Relaxed crystal structures

NiZn2 (Cmcm), relaxed in r2SCAN:
{"group": "Cmcm", "cell": {"a": 3.343, "b": 11.543, "c": 3.808}, "sites": [["Zn", "4c", 0, 0.076, 0.25], ["Zn", "4c", 0, 0.7482, 0.25], ["Ni", "4c", 0, 0.4138, 0.25]]}

NiZnGa (Cmcm), relaxed in r2SCAN:
{"group": "Cmcm", "cell": {"a": 3.624, "b": 11.303, "c": 3.741}, "sites": [["Zn", "4c", 0, 0.07, 0.25], ["Ga", "4c", 0, 0.749, 0.25], ["Ni", "4c", 0, 0.4048, 0.25]]}

NiCd2 (Cmcm), relaxed in r2SCAN:
{"group": "Cmcm", "cell": {"a": 2.892, "b": 16.314, "c": 4.454}, "sites": [["Cd", "4c", 0, 0.0768, 0.25], ["Cd", "4c", 0, 0.7991, 0.25], ["Ni", "4c", 0, 0.4399, 0.25]]}

Mg2Ni (Cmcm), relaxed in r2SCAN:
{"group": "Cmcm", "cell": {"a": 3.114, "b": 13.823, "c": 4.556}, "sites": [["Mg", "4c", 0, 0.0745, 0.25], ["Mg", "4c", 0, 0.7774, 0.25], ["Ni", "4c", 0, 0.4243, 0.25]]}

MnNiZn (Cmcm), relaxed in r2SCAN:
{"group": "Cmcm", "cell": {"a": 4.253, "b": 8.208, "c": 4.305}, "sites": [["Zn", "4c", 0, 0.0776, 0.25], ["Mn", "4c", 0, 0.7444, 0.25], ["Ni", "4c", 0, 0.4113, 0.25]]}

MnNiZn (Cmcm), relaxed in r2SCAN:
{"group": "Cmcm", "cell": {"a": 3.597, "b": 11.213, "c": 3.708}, "sites": [["Mn", "4c", 0, 0.0769, 0.25], ["Zn", "4c", 0, 0.749, 0.25], ["Ni", "4c", 0, 0.4152, 0.25]]}

NiZn2 (Cmcm), relaxed in r2SCAN:
{"group": "Cmcm", "cell": {"a": 2.641, "b": 13.261, "c": 4.185}, "sites": [["Zn", "4c", 0, 0.4453, 0.25], ["Zn", "4c", 0, 0.7755, 0.25], ["Ni", "4c", 0, 0.1115, 0.25]]}

MgNiZn (Cmcm), relaxed in r2SCAN:
{"group": "Cmcm", "cell": {"a": 3.325, "b": 12.256, "c": 4.054}, "sites": [["Mg", "4c", 0, 0.0794, 0.25], ["Zn", "4c", 0, 0.7563, 0.25], ["Ni", "4c", 0, 0.4074, 0.25]]}

NiGa2 (Cmcm), relaxed in r2SCAN:
{"group": "Cmcm", "cell": {"a": 2.629, "b": 16.377, "c": 4.047}, "sites": [["Ga", "4c", 0, 0.0611, 0.25], ["Ga", "4c", 0, 0.7945, 0.25], ["Ni", "4c", 0, 0.4215, 0.25]]}

NiZn2 (Immm), relaxed in r2SCAN:
{"group": "Immm", "cell": {"a": 2.648, "b": 7.962, "c": 3.486}, "sites": [["Ni", "2a", 0, 0, 0], ["Zn", "4g", 0, 0.3392, 0]]}

NiZn2 (Pnma), relaxed in r2SCAN:
{"group": "Pnma", "cell": {"a": 5.102, "b": 3.757, "c": 7.674}, "sites": [["Zn", "4c", 0.8541, 0.25, 0.0741], ["Zn", "4c", 0.8918, 0.25, 0.7383], ["Ni", "4c", 0.3623, 0.25, 0.0945]]}

NiZn2 (Cmmm), relaxed in r2SCAN:
{"group": "Cmmm", "cell": {"a": 11.211, "b": 3.744, "c": 3.506}, "sites": [["Ni", "4g", 0.3393, 0, 0], ["Zn", "4h", 0.1749, 0, 0.5], ["Zn", "2c", 0.5, 0, 0.5], ["Zn", "2a", 0, 0, 0]]}
